Relaxed structures from a DFT study of interstitial H near the interface of amorphous ZrO2 on amorphous Al2O3

They can include metastable forms and reference structures, such as a clean host or a free molecule. Learned potentials proposed many of the starting structures, and made any amorphous part.

A periodic cell (Al52HO158Zr40, net moment 1 μB), relaxed in r2SCAN:
251
Lattice="11 0 0 0 11 0 0 0 23.5601" pbc="T T T"
O 0.701 4.497 0.139
Al 3.28 7.122 0.076
Zr 0.018 6.547 0.16
Zr 4.62 2.245 0.422
Zr 1.11 9.452 0.382
O 9.604 3.081 0.515
O 3.721 5.395 0.548
O 7.08 7.237 0.52
O 2.308 0.138 0.576
Zr 8.122 1.777 0.821
Zr 4.48 9.972 1.038
O 10.096 8.276 1.055
Zr 8.035 8.9 1.073
O 1.665 7.536 1.268
O 4.375 7.759 1.41
O 8.594 10.925 1.427
O 7.436 4.967 1.594
O 0.847 1.927 1.666
O 6.308 9.804 1.764
Zr 5.346 5.777 1.874
O 4.336 1.064 1.993
O 5 3.659 2
O 10.217 5.851 2.116
Zr 0 3.792 2.159
O 0.772 9.785 2.4
O 6.958 1.605 2.59
O 3.34 9.859 2.71
Zr 2.088 0.584 2.768
O 1.615 4.305 3.074
Zr 10.645 8.028 3.063
O 8.498 8.925 3.124
Zr 2.968 7.915 3.239
Zr 8.282 5.324 3.4
O 3.934 6.13 3.37
O 6.645 6.688 3.377
Zr 7.42 10.771 3.454
Zr 5.181 2.377 3.59
O 9.489 3.582 3.573
O 1.255 7.031 3.907
O 3.299 1.585 4.122
O 9.074 0.716 4.21
O 6.939 3.909 4.222
O 9.386 6.94 4.401
O 0.986 0.733 4.474
O 6.055 9.554 4.462
Zr 2.648 4.999 4.611
O 4.396 3.907 4.694
Zr 7.455 7.934 4.879
Zr 8.355 2.489 5.029
O 10.912 8.947 4.968
O 6.487 1.422 5.142
O 3.427 8.383 5.148
Zr 10.417 10.819 5.53
O 1.807 3.398 5.652
O 7.508 5.968 5.715
O 8.479 9.647 5.655
Zr 2.346 1.409 5.983
Zr 5.806 4.751 5.987
Zr 10.879 7.144 6.083
Zr 4.769 9.441 6.142
O 1.58 5.92 6.176
O 4.159 0.412 6.289
O 10.043 1.962 6.284
O 10.174 5.166 6.299
O 4.142 5.908 6.448
O 7.695 3.443 6.72
O 6.497 8.306 6.668
O 1.312 10.857 6.787
O 4.845 3.245 7.188
Zr 0.727 4.121 7.22
Zr 5.768 1.418 7.427
Zr 8.474 5.235 7.545
O 1.088 8.088 7.466
O 7.796 0.803 7.636
Zr 7.82 9.689 7.584
O 9.939 10.453 7.587
Zr 2.863 6.904 7.688
O 9.36 7.329 7.65
O 1.569 2.327 7.927
O 5.828 10.361 7.929
O 6.405 5.285 7.983
O 3.758 8.745 7.965
Zr 9.564 1.612 8.259
O 9.995 3.737 8.432
Zr 0.761 9.874 8.469
O 1.535 5.45 8.556
O 3.985 1.014 8.881
Zr 5.078 4.199 9.033
O 6.174 2.415 9.227
O 4.092 6.056 9.42
O 0.016 0.745 9.535
O 8.404 9.306 9.507
Zr 4.325 10.061 9.524
O 8.586 5.594 9.573
Zr 2.25 1.777 9.798
O 3.198 3.65 9.816
O 2.209 10.432 9.84
Zr 9.471 7.455 9.91
O 8.931 2.172 10.128
O 0.062 8.727 10.064
O 5.8 8.505 10.171
O 2.303 7.432 10.286
Zr 2.093 5.359 10.513
O 0.791 3.733 10.643
Zr 9.593 4.062 10.622
O 5.841 10.961 10.683
Zr 5.633 1.898 11.135
O 5.599 4.062 11.076
O 10.662 6.086 11.084
Zr 4.512 7.24 11.059
Zr 7.3 9.626 11.207
Zr 10.181 0.864 11.476
O 3.719 1.573 11.477
O 3.696 9.114 11.46
O 8.458 7.84 11.593
Zr 1.551 8.965 11.597
O 1.284 1.465 11.768
O 8.206 0.366 11.948
O 8.25 4.475 12.151
O 3.256 5.935 12.209
O 6.182 6.576 12.216
O 10.16 2.74 12.281
Al 6.529 4.84 12.294
O 10.936 10.113 12.308
Al 0.863 3.201 12.371
H 4.527 9.756 12.701
Al 2.724 1.268 12.945
Al 10.77 6.303 12.866
O 6.461 2.129 12.966
O 1.131 7.474 13.02
Al 7.572 7.353 13.139
O 0.668 4.811 13.207
O 7.045 9.11 13.191
O 2.121 10.482 13.373
Al 8.107 1.353 13.537
O 2.208 2.948 13.532
O 9.115 6.331 13.694
Al 2.764 6.59 13.825
O 9.817 0.752 13.869
O 4.154 0.808 13.978
O 6.636 4.654 14.055
Al 0.329 10.683 14.066
Al 8.419 4.568 14.152
O 3.51 8.18 14.206
Al 3.607 10.03 14.402
Al 5.62 1.583 14.46
O 8.647 2.834 14.474
O 7.017 0.483 14.731
O 4.394 5.885 14.681
Al 1.532 4.081 14.85
O 6.78 7.326 14.924
Al 6.865 9.71 14.853
O 0.874 1.202 15.063
Al 10.229 2.125 15.097
Al 4.904 7.559 15.208
Al 5.434 4.664 15.333
O 1.953 5.818 15.256
O 5.197 9.497 15.447
O 10.816 9.646 15.4
O 10.834 3.833 15.49
O 5.257 2.887 15.597
O 8.229 9.189 15.85
O 8.432 5.212 15.977
O 3.014 10.705 15.961
Al 8.203 7.322 16.102
Al 2.218 1.297 16.212
O 2.396 3.169 16.165
O 9.982 7.084 16.388
O 9.646 1.226 16.512
Al 10.241 5.188 16.612
Al 9.331 10.424 16.551
Al 0.064 8.457 16.685
O 4.325 7.379 16.879
Al 2.257 6.241 16.996
O 5.869 4.928 17.089
Al 4.341 10.279 17.157
Al 5.5 2.416 17.342
O 1.626 7.909 17.344
O 5.254 0.748 17.353
Al 7.648 4.661 17.521
O 0.713 5.493 17.542
O 7.244 2.851 17.563
O 7.367 7.168 17.694
Al 8.515 1.663 17.762
O 10.351 9.692 17.821
O 8.026 10.983 17.824
O 2.474 1.521 17.929
Al 2.523 3.363 17.956
Al 5.623 7.634 18.019
O 9.571 4.362 18.11
O 3.188 5.165 18.072
O 5.561 9.364 18.205
O 2.993 10.055 18.408
O 4.398 3.157 18.597
Al 4.896 4.985 18.643
Al 2.14 8.645 18.877
Al 6.922 10.214 18.917
O 1.149 3.528 19.132
Al 0.14 5.037 19.219
O 9.129 2.053 19.339
O 7.61 5.112 19.266
Al 2.672 0.491 19.446
O 5.308 6.589 19.378
Al 10.686 10.364 19.428
Al 8.01 6.942 19.47
O 0.845 0.62 19.745
O 9.741 6.834 19.662
O 7.673 8.824 19.724
Al 8.802 3.832 19.785
O 0.683 8.974 19.843
O 1.126 6.225 20.163
O 3.046 7.906 20.169
O 6.685 0.416 20.275
Al 0.976 2.294 20.389
O 2.731 1.988 20.471
O 5.33 4.429 20.455
Al 3.959 3.203 20.574
Al 0.011 7.538 20.6
O 9.437 10.775 20.578
Al 8.248 1.271 20.723
O 10.245 4.234 20.743
O 3.733 10.625 20.77
Al 2.688 6.298 21.005
O 7.82 3.036 21.066
Al 5.702 6.074 21.187
O 7.262 6.935 21.198
O 2.966 4.513 21.344
Al 5.259 0.278 21.448
Al 7.234 8.672 21.428
Al 3.949 8.87 21.387
O 5.047 2.214 21.595
O 5.65 9.352 21.71
Al 6.356 3.455 21.849
O 4.309 6.943 21.949
O 0.419 2.394 22.096
O 0.047 8.057 22.304
Al 9.505 10.613 22.329
O 8.435 0.993 22.495
Al 10.319 3.84 22.55
O 6.345 5.059 22.613
O 8.387 9.276 22.61
O 1.932 6.34 22.655
O 9.388 5.49 22.947
O 3.092 8.916 23.043
Al 2.466 4.534 23.112
O 0.038 10.946 23.083
O 5.093 0.347 23.229
O 2.735 2.763 23.436
Al 1.247 1.518 23.49
O 6.566 2.693 23.508
Al 7.721 5.696 23.52

A periodic cell (Al52HO158Zr40, charge +1), relaxed in r2SCAN:
251
Lattice="11 0 0 0 11 0 0 0 23.5601" pbc="T T T"
O 0.693 4.503 0.128
Zr 0.014 6.553 0.147
Al 3.271 7.127 0.066
Zr 4.606 2.258 0.42
Zr 1.106 9.459 0.367
O 9.6 3.09 0.51
O 3.716 5.404 0.539
O 7.063 7.227 0.525
O 2.306 0.145 0.565
Zr 8.117 1.794 0.809
Zr 4.468 9.975 1.011
O 10.088 8.276 1.053
Zr 8.032 8.882 1.064
O 1.653 7.546 1.26
O 4.366 7.768 1.396
O 8.569 10.932 1.431
O 7.444 4.965 1.591
O 0.84 1.926 1.66
O 6.296 9.792 1.746
Zr 5.357 5.788 1.859
O 4.341 1.081 1.99
O 5 3.677 1.994
Zr 10.996 3.792 2.15
O 10.226 5.853 2.114
O 0.774 9.796 2.386
O 6.974 1.64 2.608
O 3.345 9.87 2.692
Zr 2.083 0.582 2.758
O 1.626 4.295 3.052
Zr 10.677 8.019 3.05
O 8.496 8.938 3.123
Zr 2.995 7.93 3.233
Zr 8.293 5.339 3.394
O 3.958 6.147 3.37
O 6.661 6.699 3.37
Zr 7.411 10.782 3.383
Zr 5.177 2.403 3.591
O 9.491 3.575 3.571
O 1.301 7.013 3.886
O 3.326 1.547 4.14
O 6.952 3.935 4.228
O 9.015 0.674 4.299
O 9.414 6.953 4.394
O 0.974 0.741 4.457
O 6.105 9.631 4.506
Zr 2.634 5.024 4.579
O 4.389 3.93 4.688
Zr 7.47 7.956 4.885
O 10.987 8.946 4.942
Zr 8.363 2.5 5.041
O 3.475 8.433 5.14
O 6.433 1.512 5.195
Zr 10.439 10.789 5.536
O 1.81 3.41 5.632
O 7.529 5.999 5.717
O 8.597 9.504 5.733
Zr 2.34 1.425 5.962
Zr 5.816 4.787 5.96
Zr 10.878 7.155 6.089
O 1.579 5.934 6.17
Zr 4.775 9.476 6.184
O 10.1 2.007 6.285
O 10.182 5.168 6.29
O 4.145 0.453 6.42
O 4.154 5.941 6.454
O 7.716 3.46 6.728
O 6.488 8.35 6.686
O 1.322 10.861 6.77
O 4.872 3.292 7.189
Zr 0.736 4.122 7.196
Zr 5.825 1.473 7.383
O 7.844 0.811 7.542
Zr 8.495 5.246 7.55
O 1.105 8.106 7.46
Zr 7.839 9.699 7.6
O 9.969 10.473 7.612
Zr 2.871 6.921 7.685
O 9.408 7.294 7.699
O 1.65 2.332 7.931
O 6.432 5.353 7.954
O 3.766 8.776 7.989
O 5.868 10.424 8.024
Zr 9.592 1.622 8.236
O 10.027 3.748 8.45
O 1.554 5.442 8.543
Zr 0.8 9.892 8.462
Zr 5.125 4.275 8.997
O 4.158 1.109 9.144
O 6.289 2.488 9.173
O 4.111 6.09 9.422
O 0.063 0.772 9.522
O 8.404 9.286 9.511
O 8.579 5.583 9.592
Zr 4.354 10.072 9.575
Zr 2.261 1.82 9.822
O 3.253 3.667 9.791
O 2.256 10.475 9.821
Zr 9.487 7.442 9.92
O 8.953 2.149 10.115
O 0.073 8.738 10.054
O 5.792 8.534 10.171
O 2.289 7.414 10.271
Zr 2.136 5.333 10.482
Zr 9.589 4.046 10.62
O 0.851 3.702 10.662
Zr 5.549 1.937 10.974
O 5.715 10.921 11.037
O 5.598 4.077 11.051
O 10.661 6.061 11.1
Zr 4.499 7.272 11.089
Zr 7.304 9.611 11.218
Zr 10.207 0.836 11.444
O 3.669 9.101 11.511
O 3.667 1.705 11.592
O 8.467 7.854 11.619
Zr 1.564 8.914 11.574
O 1.252 1.439 11.777
O 8.261 0.306 11.925
O 8.244 4.463 12.156
O 3.256 5.927 12.201
O 6.18 6.562 12.218
O 10.157 2.728 12.264
Al 6.521 4.822 12.285
O 10.991 10.1 12.32
Al 0.856 3.189 12.393
H 4.851 0.107 12.755
Al 2.621 1.231 12.925
O 6.467 2.072 12.862
Al 10.77 6.28 12.879
O 1.141 7.451 13.028
Al 7.564 7.34 13.135
O 0.688 4.789 13.232
O 6.964 9.089 13.191
Al 8.138 1.336 13.472
O 2.148 10.52 13.48
O 4.481 0.391 13.629
O 2.176 2.87 13.605
O 9.108 6.31 13.698
Al 2.746 6.561 13.815
O 9.834 0.748 13.851
O 6.601 4.58 14.048
Al 8.396 4.544 14.147
Al 0.305 10.668 14.087
O 3.539 8.153 14.19
Al 5.72 1.543 14.374
O 8.626 2.807 14.453
Al 3.577 9.929 14.481
O 7.068 0.451 14.71
O 4.373 5.829 14.658
Al 1.496 4.093 14.876
O 6.771 7.289 14.911
Al 6.86 9.675 14.86
O 0.837 1.178 15.129
Al 10.2 2.107 15.109
Al 4.919 7.482 15.207
Al 5.377 4.571 15.302
O 1.94 5.826 15.264
O 10.816 9.61 15.402
O 5.176 2.746 15.54
O 10.803 3.818 15.496
O 5.186 9.461 15.473
O 8.223 9.151 15.843
O 3.232 10.984 15.873
O 8.408 5.194 15.965
Al 8.19 7.28 16.095
Al 2.179 1.384 16.241
O 2.377 3.22 16.196
O 9.963 7.056 16.394
O 9.612 1.198 16.505
Al 10.224 5.176 16.622
Al 9.303 10.398 16.565
Al 0.039 8.428 16.695
O 4.311 7.308 16.862
Al 2.258 6.238 17.008
O 5.818 4.822 17.054
Al 4.379 10.345 17.192
O 1.621 7.909 17.327
Al 5.493 2.414 17.353
O 7.241 2.834 17.515
Al 7.625 4.641 17.504
O 0.705 5.484 17.542
O 5.347 0.737 17.554
O 7.327 7.128 17.67
Al 8.491 1.635 17.76
O 10.336 9.67 17.822
O 8.014 10.952 17.821
O 2.468 1.552 17.943
Al 2.507 3.396 17.995
Al 5.593 7.615 18.012
O 9.553 4.362 18.11
O 3.17 5.174 18.113
O 5.516 9.335 18.205
O 2.946 10.081 18.318
O 4.38 3.154 18.602
Al 4.887 4.967 18.652
Al 2.132 8.658 18.856
Al 6.861 10.236 18.902
O 1.125 3.531 19.149
Al 0.117 5.041 19.225
O 7.577 5.095 19.247
O 9.102 2.046 19.33
Al 2.659 0.496 19.435
O 5.304 6.571 19.369
Al 10.672 10.359 19.424
Al 7.98 6.94 19.458
O 9.715 6.845 19.647
O 0.831 0.618 19.727
O 7.623 8.824 19.695
Al 8.78 3.826 19.78
O 0.682 8.977 19.833
O 3.048 7.908 20.132
O 1.103 6.232 20.16
O 6.677 0.409 20.289
Al 0.961 2.285 20.392
O 2.714 1.98 20.48
O 5.316 4.423 20.462
Al 3.941 3.198 20.586
Al 10.989 7.546 20.589
O 9.425 10.765 20.575
Al 8.235 1.265 20.726
O 10.217 4.244 20.738
O 3.731 10.611 20.717
Al 2.673 6.301 20.987
O 7.807 3.031 21.065
Al 5.691 6.07 21.188
O 7.248 6.937 21.19
O 2.949 4.517 21.335
Al 5.242 0.279 21.439
Al 7.216 8.68 21.408
Al 3.942 8.861 21.369
O 5.034 2.212 21.594
O 5.632 9.354 21.713
Al 6.343 3.454 21.845
O 4.293 6.947 21.93
O 0.401 2.396 22.092
O 0.03 8.067 22.293
Al 9.496 10.606 22.325
O 8.435 0.993 22.496
Al 10.31 3.848 22.542
O 6.336 5.059 22.612
O 1.923 6.349 22.643
O 8.368 9.274 22.605
O 9.382 5.498 22.941
O 3.081 8.921 23.022
Al 2.457 4.543 23.105
O 0.028 10.949 23.079
O 5.07 0.356 23.217
O 2.723 2.771 23.429
Al 1.238 1.524 23.484
O 6.557 2.693 23.505
Al 7.718 5.692 23.515

A periodic cell (Al52HO158Zr40, charge +1), relaxed in r2SCAN:
251
Lattice="11 0 0 0 11 0 0 0 23.5601" pbc="T T T"
O 0.691 4.498 0.139
Al 3.277 7.121 0.072
Zr 0.011 6.548 0.155
Zr 4.607 2.241 0.418
Zr 1.104 9.455 0.376
O 9.595 3.085 0.518
O 3.717 5.395 0.548
O 7.066 7.228 0.523
O 2.303 0.14 0.576
Zr 8.114 1.782 0.813
Zr 4.477 9.969 1.035
O 10.092 8.278 1.051
Zr 8.031 8.886 1.062
O 1.652 7.539 1.279
O 4.368 7.758 1.408
O 8.582 10.924 1.437
O 7.436 4.961 1.586
O 0.839 1.921 1.668
O 6.308 9.794 1.753
Zr 5.35 5.775 1.863
O 4.338 1.062 1.994
O 4.999 3.658 1.999
O 10.209 5.85 2.116
Zr 0.003 3.786 2.152
O 0.771 9.792 2.398
O 6.969 1.613 2.604
O 3.342 9.857 2.716
Zr 2.09 0.581 2.764
O 1.623 4.294 3.067
Zr 10.656 8.031 3.053
O 8.508 8.918 3.116
Zr 2.969 7.91 3.227
Zr 8.299 5.328 3.379
O 3.942 6.13 3.364
O 6.657 6.683 3.38
Zr 7.447 10.771 3.418
Zr 5.185 2.38 3.584
O 9.5 3.582 3.575
O 1.262 7.025 3.912
O 3.305 1.585 4.123
O 9.075 0.711 4.234
O 6.959 3.918 4.223
O 9.402 6.944 4.404
O 6.081 9.576 4.449
O 0.996 0.732 4.481
Zr 2.656 4.993 4.593
O 4.41 3.91 4.69
Zr 7.471 7.933 4.872
Zr 8.374 2.497 5.031
O 10.941 8.952 4.961
O 3.446 8.375 5.147
O 6.485 1.457 5.178
Zr 10.436 10.813 5.534
O 1.817 3.406 5.665
O 7.525 5.983 5.732
O 8.52 9.616 5.666
Zr 2.353 1.42 5.977
Zr 5.835 4.753 5.971
Zr 10.894 7.149 6.073
Zr 4.787 9.462 6.099
O 1.597 5.924 6.169
O 4.172 0.427 6.304
O 10.066 1.974 6.288
O 10.19 5.172 6.31
O 4.164 5.908 6.432
O 7.703 3.449 6.726
O 6.501 8.33 6.659
O 1.336 10.867 6.805
O 4.863 3.252 7.179
Zr 0.745 4.142 7.231
Zr 5.817 1.445 7.376
O 1.108 8.098 7.455
O 7.835 0.802 7.627
Zr 8.486 5.245 7.554
Zr 2.893 6.915 7.63
Zr 7.845 9.689 7.574
O 9.965 10.449 7.598
O 9.38 7.33 7.673
O 1.565 2.339 7.941
O 3.771 8.759 7.923
O 5.848 10.391 7.935
O 6.417 5.297 7.985
Zr 9.604 1.612 8.256
O 10.014 3.749 8.448
Zr 0.787 9.868 8.471
O 1.532 5.521 8.566
O 4.013 1.048 8.916
Zr 5.096 4.197 9.014
O 6.207 2.412 9.217
O 4.096 6.067 9.408
Zr 4.335 10.085 9.429
O 0.046 0.74 9.55
O 8.405 9.295 9.506
O 8.596 5.601 9.59
Zr 2.244 1.796 9.808
O 3.202 3.681 9.776
O 2.247 10.423 9.849
Zr 9.48 7.456 9.917
O 8.966 2.164 10.134
O 0.091 8.709 10.083
O 5.772 8.507 10.16
O 2.413 7.523 10.381
Zr 2.113 5.367 10.498
Zr 9.61 4.064 10.629
O 0.843 3.719 10.658
O 5.742 10.913 10.803
Zr 4.551 7.201 11.04
Zr 5.61 1.896 11.1
O 5.587 4.062 11.062
O 10.682 6.075 11.095
Zr 7.306 9.637 11.199
Zr 10.177 0.881 11.479
O 3.69 1.653 11.489
O 8.462 7.87 11.614
Zr 1.515 8.981 11.646
O 3.755 9.199 11.579
O 1.279 1.435 11.791
O 8.191 0.365 11.933
O 8.25 4.454 12.146
H 4.328 9.796 12.081
O 3.269 5.915 12.201
O 6.197 6.547 12.194
O 10.184 2.756 12.286
Al 6.531 4.806 12.288
O 10.902 10.1 12.319
Al 0.894 3.19 12.389
Al 2.722 1.237 12.945
O 6.435 2.12 12.942
Al 10.777 6.284 12.88
O 1.132 7.47 13.032
Al 7.556 7.353 13.129
O 0.706 4.803 13.218
O 6.919 9.103 13.16
O 2.085 10.456 13.418
Al 8.082 1.353 13.529
O 2.219 2.904 13.576
O 9.11 6.318 13.685
O 4.233 0.589 13.816
Al 2.773 6.574 13.817
O 9.796 0.759 13.851
O 6.618 4.635 14.05
Al 0.284 10.686 14.083
Al 8.405 4.565 14.157
O 3.541 8.195 14.155
Al 5.59 1.522 14.411
O 8.62 2.829 14.465
Al 3.533 10.004 14.504
O 7.002 0.464 14.714
O 4.386 5.88 14.66
Al 6.829 9.693 14.846
Al 1.515 4.087 14.865
O 6.769 7.329 14.904
O 0.831 1.198 15.088
Al 10.196 2.13 15.098
Al 4.905 7.543 15.205
Al 5.394 4.621 15.306
O 1.955 5.826 15.26
O 10.792 9.635 15.404
O 5.185 2.827 15.546
O 10.805 3.841 15.479
O 5.16 9.494 15.463
O 8.206 9.18 15.827
O 8.407 5.216 15.97
O 3.016 10.793 15.989
Al 8.183 7.313 16.099
O 2.354 3.184 16.196
Al 2.143 1.334 16.261
O 9.959 7.081 16.391
O 9.605 1.216 16.499
Al 10.218 5.189 16.617
Al 9.295 10.415 16.554
Al 0.038 8.452 16.696
O 4.308 7.361 16.865
Al 2.24 6.244 17.006
O 5.828 4.878 17.063
Al 4.325 10.311 17.206
Al 5.469 2.427 17.323
O 1.611 7.917 17.34
O 5.256 0.755 17.404
O 7.218 2.842 17.524
Al 7.621 4.645 17.505
O 0.691 5.497 17.543
O 7.331 7.16 17.68
Al 8.475 1.648 17.753
O 10.325 9.692 17.822
O 7.995 10.965 17.815
O 2.44 1.537 17.963
Al 2.5 3.382 17.987
Al 5.593 7.633 18.02
O 9.546 4.357 18.102
O 3.166 5.175 18.09
O 5.526 9.359 18.221
O 2.957 10.066 18.412
O 4.372 3.158 18.596
Al 4.879 4.977 18.644
Al 2.114 8.647 18.883
Al 6.896 10.21 18.923
O 1.123 3.541 19.148
Al 0.108 5.048 19.225
O 7.577 5.1 19.247
O 9.09 2.046 19.326
O 5.292 6.581 19.373
Al 10.663 10.367 19.429
Al 2.644 0.495 19.471
Al 7.985 6.932 19.461
O 9.721 6.816 19.65
O 7.653 8.813 19.715
O 0.818 0.622 19.761
Al 8.776 3.824 19.777
O 0.655 8.973 19.84
O 1.103 6.228 20.169
O 3.029 7.907 20.166
O 6.668 0.41 20.279
Al 0.951 2.301 20.398
O 2.705 1.991 20.491
O 5.314 4.423 20.458
Al 3.94 3.201 20.584
Al 10.983 7.536 20.598
O 9.411 10.771 20.574
Al 8.227 1.268 20.724
O 10.216 4.228 20.74
O 3.715 10.623 20.773
Al 2.668 6.298 21.004
O 7.803 3.032 21.067
Al 5.684 6.069 21.188
O 7.248 6.926 21.194
O 2.951 4.517 21.347
Al 5.244 0.274 21.449
Al 7.219 8.665 21.421
Al 3.935 8.867 21.387
O 5.03 2.211 21.601
O 5.636 9.347 21.706
Al 6.34 3.453 21.849
O 4.295 6.944 21.946
O 0.399 2.397 22.104
O 0.031 8.056 22.3
Al 9.495 10.609 22.323
O 8.426 0.99 22.497
Al 10.304 3.842 22.549
O 6.327 5.057 22.615
O 8.374 9.271 22.605
O 1.923 6.344 22.66
O 9.38 5.493 22.943
O 3.082 8.915 23.044
Al 2.456 4.536 23.115
O 0.029 10.944 23.079
O 5.085 0.344 23.229
O 2.723 2.764 23.44
Al 1.237 1.519 23.489
O 6.555 2.691 23.509
Al 7.713 5.691 23.51
